Relaxed structures from a DFT study of an O vacancy near the interface of amorphous Al2O3 on amorphous InGaZnO4

They can include metastable forms and reference structures, such as a clean host or a free molecule. Learned potentials proposed many of the starting structures, and made any amorphous part.

A reaction's end (Al52Ga20HIn20O157Zn20, charge +1), relaxed in r2SCAN:
270
Lattice="11 0 0 0 11 0 0 0 25.6374" pbc="T T T"
O 7.564 9.452 0.244
O 0.283 9.873 0.208
Ga 8.306 3.719 0.281
In 2.578 3.913 0.44
Zn 6.918 0.237 0.607
Zn 3.545 0.499 0.629
O 5.713 7.149 0.678
In 9.423 9.046 1.008
Ga 5.706 5.256 1.092
In 10.93 6.098 1.122
In 3.567 7.431 1.062
O 1.385 7.671 1.111
O 5.861 3.158 1.194
O 8.96 5.262 1.157
O 3.846 5.323 1.294
O 9.137 2.586 1.511
O 3.058 2.148 1.599
Zn 0.042 2.845 1.573
O 3.357 9.787 1.573
O 0.449 0.926 1.695
Zn 1.48 9.594 1.789
O 0.944 4.436 2.149
O 5.882 0.234 2.353
O 9.697 7.502 2.502
O 8.886 10.482 2.51
Ga 5.756 2.062 2.616
O 6.415 5.484 2.874
Zn 8.47 5.831 3.005
Ga 10.444 0.27 3.066
O 4.296 7.619 3.072
Ga 2.861 2.013 3.389
Zn 8.942 2.877 3.364
In 4.316 9.765 3.415
O 0.5 9.72 3.49
O 1.148 6.714 3.695
O 7.275 2.01 3.758
O 4.568 2.642 3.901
Ga 1.436 4.882 3.888
Ga 10.821 7.961 3.898
Zn 5.025 4.557 3.993
In 7.397 10.786 4.019
O 3.064 0.355 4.235
O 9.459 4.472 4.318
In 6.024 7.203 4.296
O 10.135 1.483 4.392
O 1.637 2.972 4.362
Zn 2.948 7.074 4.358
O 6.06 9.276 4.408
O 3.251 5.123 4.526
O 7.968 6.848 4.944
O 3.019 8.84 5.13
Zn 1.635 10.181 5.104
Zn 10.769 3.3 5.404
Ga 6.764 2.506 5.51
O 6.276 4.259 5.491
O 10.608 8.089 5.678
O 8.499 10.272 5.732
O 6.028 0.864 5.805
Zn 4.068 0.759 5.95
O 0.948 4.928 5.873
In 8.298 5.01 6.047
O 5.008 6.757 6.124
In 2.693 3.757 6.168
O 8.414 2.628 6.368
In 9.853 0.779 6.468
H 3.081 1.927 6.534
In 8.716 8.248 6.552
O 0.646 10.64 6.638
Zn 0.357 6.563 6.724
In 3.871 8.244 6.966
O 0.095 2.466 7.096
O 4.394 10.323 7.213
Zn 5.567 5.359 7.42
O 9.485 6.288 7.378
In 6.63 10.739 7.533
O 1.73 7.729 7.61
O 4.071 4.047 7.65
O 7.105 8.701 7.777
O 7.35 4.621 7.919
Ga 0.79 9.359 7.913
O 8.551 0.553 8.161
In 7.977 2.655 8.521
O 6.052 1.829 8.565
O 10.103 9.073 8.672
Ga 4.406 2.629 8.76
In 0.265 3.046 9.061
Zn 8.603 5.584 9.052
O 4.168 8.412 9.053
Ga 3.964 10.322 9.066
O 3.435 1.141 9.289
O 5.696 6.172 9.26
O 1.987 9.81 9.296
O 9.39 3.806 9.603
Zn 2.252 7.735 9.626
In 6.285 8.162 9.659
O 5.838 10.352 9.668
O 0.022 1.148 9.839
O 1.835 3.92 9.987
In 9.396 10.948 10.002
Zn 1.751 0.455 10.241
Ga 9.971 7.937 10.178
O 8.29 7.089 10.252
O 4.555 3.511 10.419
O 0.483 6.958 10.383
Zn 6.172 1.092 10.54
Ga 4.691 5.357 10.52
O 8.058 1.508 10.591
O 3.177 6.5 10.819
Ga 2.927 3.012 11.278
O 9.746 9.395 11.347
In 1.279 5.419 11.612
O 2.223 1.431 11.806
In 9.142 2.827 11.763
O 3.324 9.419 11.885
Zn 7.556 6.313 12.025
Ga 4.204 7.608 12.024
O 5.858 8.571 11.966
O 10.946 3.747 12.111
O 5.455 6.016 12.109
O 5.232 1.25 12.2
O 8.13 4.555 12.404
O 2.886 4.315 12.531
Zn 4.912 10.386 12.491
O 10.123 1.15 12.833
Ga 0.945 1.301 13.112
Ga 9.782 8.957 13.147
O 8.276 7.784 13.23
O 0.525 8.268 13.438
Ga 2.238 9.135 13.372
Zn 4.351 4.962 13.518
O 3.239 7.367 13.54
Ga 5.932 2.061 13.668
O 0.615 5.608 13.667
O 7.789 2.215 13.772
Ga 6.665 8.48 13.774
Al 10.991 4.008 13.884
O 5.871 3.861 13.996
O 1.483 10.772 13.958
Al 7.743 4.093 14.069
O 6.221 10.235 14.075
O 1.011 2.653 14.329
O 9.483 9.943 14.639
Al 0.638 6.982 14.684
In 9.288 1.067 14.822
O 9.469 3.878 14.822
O 7.457 5.612 15.039
O 3.119 9.271 15.112
O 5.729 7.65 15.229
O 5.305 1.485 15.357
O 4.135 5.737 15.383
Al 3.646 7.546 15.352
O 10.2 7.246 15.641
Al 1.956 10.468 15.69
Al 6.161 10.966 15.682
O 3.071 3.443 15.838
O 1.974 6.8 15.771
Al 5.835 5.731 15.86
Al 1.396 2.564 16.097
Al 2.469 5.085 16.132
Al 8.631 6.509 16.071
Al 9.832 8.988 16.124
O 7.806 0.315 16.23
O 2.254 1.045 16.3
O 10.536 1.897 16.418
Al 4.592 2.788 16.41
O 0.694 4.293 16.362
O 8.18 8.265 16.372
O 0.482 9.675 16.383
Al 9.848 3.6 16.666
O 5.752 4.121 16.771
O 5.521 9.785 16.808
Al 6.51 8.257 16.944
O 8.074 2.8 17.208
O 8.908 5.145 17.196
O 3.961 7.702 17.304
O 6.642 6.428 17.374
Al 7.284 4.3 17.626
O 2.725 10.197 17.688
Al 7.896 1.159 17.779
O 4.301 1.954 17.924
O 2.591 5.242 17.894
Al 4.187 9.345 17.862
Al 2.638 1.081 18.147
O 1.529 2.56 18.1
Al 0.987 9.593 18.091
Al 2.748 6.907 18.356
O 10.279 3.496 18.516
Al 1.125 4.335 18.509
O 10.162 9.088 18.512
O 1.377 7.966 18.583
O 6.483 0.548 18.653
O 9.323 0.811 18.75
Al 10.884 1.801 18.698
O 6.743 8.524 18.724
O 0.092 5.762 18.837
O 0.852 0.197 18.853
Al 7.196 6.803 19.147
Al 9.448 5.048 19.206
O 7.454 4.741 19.329
O 8.93 6.84 19.34
Al 10.685 7.436 19.261
Al 5.117 1.527 19.47
O 4.551 9.361 19.642
Al 9.474 10.292 19.639
Al 6.381 9.987 19.796
O 3.346 0.898 19.884
O 3.462 6.77 19.966
O 1.84 4.269 20.298
O 5.953 6.4 20.359
O 0.424 1.896 20.483
O 5.988 2.81 20.451
O 7.994 10.183 20.513
Al 0.96 0.18 20.729
Al 6.152 4.631 20.778
Al 4.846 7.773 20.753
O 2.073 9.754 20.85
O 5.574 0.363 20.887
O 9.767 4.708 20.93
Al 3.756 10.481 20.942
Al 2.938 5.466 21.027
O 0.111 7.46 20.988
O 10.44 10.327 21.074
Al 1.306 3.02 21.432
O 6.197 8.789 21.476
O 4.369 4.569 21.619
Al 6.601 1.664 21.803
Al 0.065 5.766 21.793
Al 1.675 8.152 21.756
O 3.618 8.242 22.022
Al 7.599 9.611 22.134
O 8.269 2.331 22.232
O 1.833 6.269 22.152
O 7.184 4.841 22.302
Al 8.872 4.184 22.371
O 0.988 0.429 22.545
O 2.686 2.445 22.472
O 0.444 3.971 22.612
O 3.871 10.928 22.751
Al 4.144 3.352 22.888
Al 10.607 10.2 22.861
O 7.008 0.097 23.02
O 9.056 9.05 22.993
O 5.615 2.388 23.119
O 9.789 5.91 23.082
Al 2.465 0.844 23.283
O 0.765 8.818 23.262
O 5.028 6.417 23.634
Al 4.151 7.889 23.637
Al 6.579 5.729 23.717
Al 9.273 7.429 23.743
Al 5.355 10.805 23.719
Al 8.691 1.681 23.843
O 9.988 0.497 24.183
O 9.315 3.517 24.195
O 7.585 7.129 24.213
Al 0.1 3.908 24.296
O 5.365 9.105 24.26
O 4.063 3.446 24.664
O 2.836 8.017 24.77
O 2.152 0.49 24.94
Al 5.716 2.627 25.012
Al 1.051 8.35 24.986
O 6.69 4.566 25.107
O 5.198 0.785 25.216
O 7.498 1.929 25.159
O 0.989 5.12 25.193
O 10.265 7.619 25.212
Al 6.553 8.188 25.21
O 0.616 2.545 25.292
Al 0.446 0.706 25.456

A reaction's end (Al52Ga20HIn20O157Zn20, charge +1), relaxed in r2SCAN:
270
Lattice="11 0 0 0 11 0 0 0 25.6374" pbc="T T T"
O 7.58 9.444 0.203
O 0.296 9.873 0.218
Ga 8.314 3.716 0.287
In 2.586 3.888 0.476
Zn 6.967 0.233 0.563
Zn 3.578 0.46 0.648
O 5.697 7.167 0.666
Ga 5.729 5.274 1.036
In 9.422 9.025 1.002
O 5.893 3.186 1.127
O 8.973 5.271 1.124
In 3.56 7.419 1.093
O 1.385 7.666 1.14
In 10.951 6.085 1.165
O 3.874 5.298 1.327
O 9.116 2.588 1.547
Zn 0.014 2.859 1.611
O 3.34 9.773 1.617
O 0.465 0.937 1.706
O 3.173 2.13 1.659
Zn 1.46 9.579 1.819
O 0.97 4.422 2.172
O 5.865 0.219 2.273
O 8.847 10.505 2.443
Ga 5.716 2.035 2.467
O 9.675 7.51 2.515
O 6.401 5.499 2.83
Ga 10.409 0.261 3.024
Zn 8.464 5.802 2.983
O 4.232 7.575 3.118
Ga 2.83 1.994 3.437
Zn 8.892 2.854 3.425
O 0.456 9.722 3.51
In 4.209 9.736 3.504
O 7.194 2.003 3.737
Zn 4.886 4.684 3.831
O 1.06 6.663 3.755
O 4.633 2.668 3.854
Ga 10.778 7.958 3.939
In 7.32 10.786 3.942
Ga 1.346 4.809 3.982
O 9.414 4.495 4.249
O 3.042 0.369 4.31
In 6.008 7.204 4.287
O 10.082 1.425 4.387
O 1.525 2.886 4.35
Zn 2.875 7.012 4.396
O 6.004 9.272 4.375
O 3.17 5.059 4.562
O 7.929 6.82 4.952
O 2.901 8.819 5.132
Zn 1.573 10.23 5.125
Ga 6.111 2.528 5.202
O 6.224 4.294 5.422
Zn 10.749 3.214 5.624
O 8.423 10.139 5.599
O 10.588 8.134 5.731
O 5.978 0.844 5.798
O 0.878 4.832 5.912
In 8.281 4.919 5.991
O 4.976 6.791 6.113
Zn 3.876 0.981 6.172
In 9.651 0.625 6.333
In 2.705 3.49 6.266
O 9.044 2.736 6.534
In 8.634 8.176 6.533
Zn 0.316 6.519 6.695
O 0.588 10.78 6.69
In 3.819 8.264 6.949
O 4.28 10.367 7.221
H 1.042 1.624 7.427
O 0.873 2.585 7.372
Zn 5.521 5.364 7.382
O 9.423 6.264 7.354
In 6.496 10.755 7.547
O 1.676 7.742 7.598
O 4.007 4.169 7.785
O 7.298 4.542 7.835
O 7.059 8.735 7.776
Ga 0.744 9.368 7.886
O 8.469 0.501 8.086
In 8.005 2.624 8.449
O 6.048 1.836 8.561
Ga 4.399 2.664 8.75
O 10.077 9.082 8.674
Zn 8.477 5.583 8.997
O 4.136 8.405 9.036
Ga 3.902 10.319 9.09
O 3.424 1.166 9.312
O 5.774 6.174 9.253
O 1.945 9.83 9.277
In 0.251 3.168 9.395
O 9.32 3.826 9.601
Zn 2.239 7.716 9.597
O 10.983 1.147 9.718
In 6.264 8.181 9.654
O 5.771 10.361 9.685
In 9.376 10.911 9.931
O 1.935 3.988 10.09
Zn 1.714 0.493 10.209
O 8.297 7.084 10.235
Ga 9.98 7.914 10.17
O 0.504 6.954 10.386
Zn 6.144 1.129 10.518
O 4.621 3.495 10.457
Ga 4.73 5.351 10.482
O 8.058 1.462 10.55
O 3.214 6.499 10.802
Ga 3.014 3.006 11.346
O 9.761 9.391 11.324
In 1.369 5.455 11.645
O 2.183 1.449 11.782
In 9.058 2.78 11.794
O 3.327 9.416 11.877
O 10.916 3.712 12.014
Zn 7.569 6.314 12.002
Ga 4.22 7.608 12.011
O 5.865 8.581 11.959
O 5.476 6.02 12.09
O 5.212 1.264 12.198
O 8.127 4.555 12.41
Zn 4.922 10.389 12.467
O 2.914 4.297 12.611
O 10.123 1.146 12.836
Ga 0.946 1.29 13.12
Ga 9.789 8.953 13.118
O 8.28 7.785 13.213
O 0.531 8.255 13.425
Ga 2.242 9.129 13.364
Zn 4.399 4.995 13.519
O 3.249 7.353 13.523
O 0.566 5.591 13.623
Ga 5.925 2.062 13.668
O 7.788 2.207 13.742
Al 10.958 3.98 13.796
Ga 6.673 8.484 13.767
O 5.885 3.858 14.013
O 1.486 10.764 13.96
Al 7.743 4.102 14.075
O 6.223 10.24 14.066
O 1.008 2.672 14.304
O 9.49 9.938 14.611
Al 0.626 6.956 14.659
In 9.289 1.06 14.821
O 9.473 3.867 14.798
O 7.462 5.617 15.041
O 3.113 9.257 15.104
O 5.74 7.657 15.225
Al 3.646 7.538 15.345
O 5.312 1.488 15.357
O 4.15 5.739 15.392
O 10.198 7.236 15.623
O 1.971 6.775 15.732
Al 1.958 10.458 15.698
Al 6.162 10.965 15.678
O 3.075 3.438 15.836
Al 5.846 5.738 15.873
Al 1.394 2.566 16.081
Al 2.478 5.079 16.129
Al 8.629 6.511 16.081
Al 9.84 8.982 16.084
O 7.812 0.305 16.222
O 2.25 1.045 16.289
O 10.542 1.896 16.39
Al 4.599 2.793 16.412
O 0.703 4.289 16.387
O 8.194 8.274 16.37
O 0.474 9.674 16.387
Al 9.864 3.598 16.654
O 5.76 4.126 16.782
O 5.52 9.787 16.804
Al 6.524 8.269 16.941
O 8.083 2.787 17.189
O 8.915 5.135 17.186
O 3.956 7.701 17.295
O 6.662 6.443 17.369
Al 7.301 4.281 17.626
O 2.722 10.194 17.673
Al 7.908 1.149 17.775
O 4.306 1.95 17.919
O 2.603 5.244 17.89
Al 4.186 9.342 17.86
Al 2.639 1.081 18.142
O 1.531 2.554 18.102
Al 0.98 9.59 18.099
Al 2.758 6.905 18.36
O 10.278 3.488 18.513
Al 1.129 4.335 18.491
O 10.18 9.087 18.549
O 6.492 0.545 18.647
O 1.386 7.962 18.575
O 9.335 0.809 18.749
Al 10.895 1.803 18.719
O 6.756 8.531 18.721
O 0.097 5.76 18.829
O 0.862 0.198 18.861
Al 7.207 6.809 19.145
Al 9.459 5.043 19.208
O 7.468 4.734 19.323
O 8.939 6.834 19.339
Al 10.695 7.433 19.267
Al 5.124 1.523 19.464
O 4.556 9.357 19.638
Al 9.486 10.297 19.654
Al 6.389 9.986 19.797
O 3.351 0.893 19.876
O 3.47 6.772 19.968
O 1.843 4.274 20.295
O 5.96 6.398 20.348
O 6.001 2.805 20.441
O 0.432 1.897 20.497
O 8 10.19 20.517
Al 0.972 0.181 20.74
Al 6.162 4.625 20.766
Al 4.854 7.77 20.758
O 2.079 9.75 20.849
O 5.578 0.36 20.879
O 9.79 4.701 20.93
Al 3.76 10.481 20.938
Al 2.945 5.466 21.024
O 0.125 7.456 20.992
O 10.447 10.341 21.091
Al 1.314 3.029 21.436
O 6.209 8.784 21.47
O 4.378 4.569 21.608
Al 6.614 1.66 21.8
Al 0.081 5.765 21.8
Al 1.685 8.152 21.763
O 3.625 8.242 22.027
Al 7.609 9.61 22.136
O 8.284 2.332 22.232
O 1.848 6.269 22.157
O 7.202 4.845 22.281
Al 8.889 4.19 22.372
O 2.695 2.448 22.47
O 1.008 0.425 22.557
O 0.463 3.979 22.627
O 3.876 10.931 22.744
Al 4.146 3.365 22.886
Al 10.622 10.203 22.876
O 7.002 0.091 23.009
O 9.07 9.055 22.997
O 5.623 2.405 23.102
O 9.793 5.912 23.078
Al 2.481 0.853 23.295
O 0.778 8.815 23.273
O 5.036 6.413 23.622
Al 4.145 7.877 23.646
Al 6.595 5.74 23.686
Al 9.285 7.432 23.747
Al 5.356 10.797 23.71
Al 8.732 1.704 23.843
O 10.012 0.507 24.192
O 9.342 3.517 24.197
O 7.588 7.141 24.194
Al 0.126 3.919 24.315
O 5.354 9.103 24.253
O 4.064 3.449 24.663
O 2.837 7.998 24.79
O 2.179 0.51 24.959
Al 5.727 2.626 24.974
Al 1.054 8.34 25
O 7.517 1.931 25.138
O 6.718 4.589 25.073
O 5.207 0.79 25.196
O 1.013 5.129 25.215
O 10.278 7.612 25.216
Al 6.55 8.191 25.193
O 0.638 2.557 25.323
Al 0.469 0.712 25.473

A reaction's end (Al52Ga20HIn20O157Zn20, charge +1), relaxed in HSE06:
270
Lattice="11 0 0 0 11 0 0 0 25.6374" pbc="T T T"
O 7.571 9.437 0.232
O 0.267 9.861 0.193
Ga 8.314 3.721 0.273
In 2.594 3.92 0.432
Zn 6.904 0.217 0.582
Zn 3.534 0.511 0.614
O 5.706 7.165 0.655
In 3.571 7.44 1.041
In 9.419 9.027 0.993
Ga 5.707 5.274 1.072
O 8.976 5.264 1.139
In 10.937 6.089 1.095
O 1.389 7.662 1.09
O 5.857 3.153 1.186
O 3.849 5.339 1.262
O 9.136 2.61 1.519
Zn 0.049 2.838 1.542
O 3.025 2.157 1.591
O 3.352 9.801 1.575
O 0.429 0.911 1.671
Zn 1.475 9.596 1.762
O 0.937 4.44 2.143
O 5.892 0.232 2.338
O 9.71 7.497 2.48
O 8.896 10.449 2.511
Ga 5.779 2.053 2.603
O 6.407 5.506 2.853
Zn 8.473 5.825 2.984
Ga 10.443 0.257 3.051
O 4.296 7.631 3.051
Ga 2.87 2.015 3.384
Zn 8.949 2.855 3.38
In 4.308 9.769 3.404
O 0.508 9.716 3.475
O 1.154 6.709 3.696
O 7.279 1.978 3.761
O 4.58 2.634 3.871
Ga 1.446 4.879 3.875
Ga 10.831 7.958 3.872
Zn 5.038 4.545 3.971
In 7.405 10.769 3.997
O 3.074 0.357 4.231
O 9.448 4.465 4.327
Zn 2.953 7.076 4.333
In 6.009 7.213 4.284
O 10.148 1.465 4.383
O 1.652 2.981 4.355
O 6.056 9.281 4.37
O 3.263 5.12 4.507
O 7.94 6.85 4.929
O 3.023 8.838 5.121
Zn 1.633 10.176 5.095
Zn 10.787 3.3 5.415
Ga 6.776 2.5 5.506
O 6.288 4.249 5.463
O 10.582 8.079 5.644
O 8.487 10.275 5.719
O 6.029 0.881 5.843
Zn 4.074 0.767 5.948
O 0.971 4.926 5.872
In 8.284 5.016 6.028
In 2.722 3.778 6.147
O 5.003 6.772 6.114
O 8.415 2.626 6.364
In 9.847 0.772 6.457
H 3.059 1.949 6.519
In 8.694 8.239 6.498
O 0.628 10.622 6.627
Zn 0.349 6.573 6.705
In 3.861 8.252 6.953
O 0.063 2.454 7.108
O 4.404 10.317 7.197
O 9.47 6.298 7.346
Zn 5.563 5.367 7.423
In 6.648 10.738 7.533
O 4.083 4.032 7.641
O 1.721 7.747 7.607
O 7.135 8.71 7.771
O 7.353 4.627 7.893
Ga 0.8 9.379 7.931
O 8.557 0.559 8.158
In 7.987 2.662 8.504
O 6.074 1.853 8.615
O 10.133 9.107 8.722
Ga 4.422 2.638 8.78
Zn 8.61 5.59 9.025
O 4.181 8.414 9.025
Ga 3.982 10.325 9.041
In 0.247 3.031 9.061
O 3.456 1.14 9.275
O 5.7 6.176 9.269
O 2.018 9.822 9.293
O 9.382 3.8 9.585
Zn 2.255 7.744 9.624
In 6.285 8.16 9.632
O 5.853 10.341 9.645
O 0.049 1.14 9.844
O 1.786 3.939 9.992
In 9.427 10.948 9.989
Zn 1.786 0.47 10.25
O 8.298 7.087 10.248
Ga 9.968 7.954 10.203
O 4.508 3.54 10.422
O 0.479 6.975 10.407
Zn 6.22 1.069 10.548
Ga 4.681 5.379 10.529
O 8.106 1.488 10.607
O 3.182 6.527 10.825
Ga 2.883 3.056 11.279
O 9.728 9.406 11.369
In 1.249 5.437 11.623
O 2.222 1.464 11.819
In 9.141 2.82 11.789
O 3.318 9.423 11.925
Zn 7.561 6.306 12.027
Ga 4.199 7.618 12.041
O 5.849 8.57 11.978
O 10.929 3.761 12.121
O 5.45 6.02 12.114
O 5.284 1.235 12.21
O 8.126 4.543 12.419
O 2.864 4.357 12.527
Zn 4.909 10.388 12.519
O 10.142 1.181 12.884
Ga 0.965 1.315 13.145
O 8.265 7.787 13.238
Ga 9.771 8.955 13.163
Ga 2.233 9.132 13.403
Zn 4.351 4.963 13.521
O 0.518 8.276 13.468
O 3.243 7.372 13.56
Ga 5.943 2.059 13.685
O 0.585 5.62 13.67
O 7.795 2.218 13.799
Ga 6.655 8.476 13.782
Al 10.984 4.013 13.891
O 5.87 3.858 14.007
O 1.497 10.78 13.981
Al 7.746 4.091 14.086
O 6.215 10.224 14.101
O 1.028 2.681 14.345
Al 0.628 6.979 14.701
O 9.478 9.944 14.653
In 9.286 1.066 14.842
O 9.473 3.888 14.839
O 7.457 5.604 15.058
O 3.103 9.259 15.139
O 5.732 7.641 15.243
O 5.307 1.483 15.368
O 4.135 5.731 15.396
Al 3.638 7.537 15.367
O 10.189 7.244 15.654
Al 1.95 10.465 15.715
Al 6.161 10.964 15.7
O 1.969 6.782 15.778
O 3.073 3.439 15.861
Al 5.834 5.723 15.869
Al 1.393 2.568 16.115
Al 8.621 6.508 16.094
Al 9.828 8.982 16.128
O 7.802 0.324 16.241
Al 2.474 5.079 16.151
O 2.245 1.045 16.316
O 10.532 1.901 16.416
Al 4.594 2.783 16.425
O 0.7 4.292 16.396
O 8.178 8.263 16.392
O 0.473 9.672 16.398
Al 9.847 3.598 16.678
O 5.753 4.116 16.783
O 5.521 9.779 16.82
Al 6.504 8.247 16.951
O 8.076 2.804 17.224
O 8.911 5.142 17.211
O 3.955 7.698 17.311
O 6.65 6.418 17.379
Al 7.286 4.304 17.632
O 2.717 10.193 17.693
Al 7.896 1.163 17.79
O 4.3 1.946 17.934
O 2.59 5.242 17.909
Al 4.181 9.341 17.863
O 1.526 2.555 18.113
Al 0.979 9.588 18.103
Al 2.635 1.078 18.156
Al 2.743 6.906 18.364
O 10.28 3.494 18.525
Al 1.116 4.335 18.503
O 10.165 9.084 18.527
O 1.374 7.963 18.592
O 6.484 0.548 18.66
Al 10.886 1.802 18.709
O 6.724 8.507 18.732
O 9.327 0.812 18.751
O 0.089 5.76 18.849
O 0.847 0.193 18.861
Al 9.447 5.048 19.208
Al 7.194 6.792 19.155
O 7.446 4.742 19.335
O 8.927 6.835 19.341
Al 10.68 7.433 19.269
Al 5.115 1.517 19.476
O 4.545 9.362 19.641
Al 9.479 10.295 19.64
Al 6.377 9.98 19.798
O 3.347 0.888 19.887
O 3.468 6.767 19.968
O 1.841 4.27 20.299
O 5.953 6.396 20.369
O 0.43 1.891 20.488
O 5.98 2.808 20.455
O 7.994 10.175 20.502
Al 0.956 0.176 20.733
Al 4.849 7.773 20.747
Al 6.148 4.628 20.784
O 5.576 0.361 20.889
O 9.761 4.705 20.931
O 2.066 9.75 20.851
Al 3.748 10.469 20.94
Al 2.939 5.465 21.026
O 0.106 7.456 20.992
O 10.434 10.331 21.077
Al 1.309 3.021 21.428
O 6.196 8.796 21.466
O 4.364 4.565 21.626
Al 6.602 1.666 21.798
Al 0.065 5.759 21.784
Al 1.67 8.148 21.752
O 3.618 8.248 22.012
O 1.831 6.271 22.142
Al 7.599 9.615 22.123
O 8.264 2.337 22.228
O 7.179 4.838 22.308
Al 8.87 4.19 22.373
O 0.982 0.422 22.544
O 2.68 2.441 22.475
O 0.445 3.973 22.603
O 3.865 10.929 22.742
Al 4.144 3.339 22.884
Al 10.602 10.195 22.858
O 7.017 0.101 23.01
O 9.051 9.046 22.982
O 5.609 2.371 23.117
O 9.788 5.905 23.073
Al 2.458 0.837 23.276
O 0.759 8.812 23.256
O 5.04 6.443 23.63
Al 4.156 7.908 23.626
Al 6.578 5.734 23.715
Al 9.278 7.427 23.729
Al 5.357 10.824 23.695
Al 8.684 1.681 23.833
O 9.976 0.492 24.167
O 9.314 3.517 24.187
O 7.591 7.129 24.201
O 5.372 9.123 24.24
Al 0.102 3.892 24.283
O 4.069 3.443 24.657
O 2.841 8.03 24.761
O 2.141 0.479 24.929
Al 5.718 2.623 25.011
Al 1.05 8.349 24.974
O 6.691 4.578 25.111
O 5.196 0.784 25.204
O 7.499 1.933 25.152
O 0.997 5.087 25.191
O 10.268 7.611 25.198
Al 6.551 8.189 25.183
O 0.601 2.525 25.269
Al 0.433 0.695 25.436
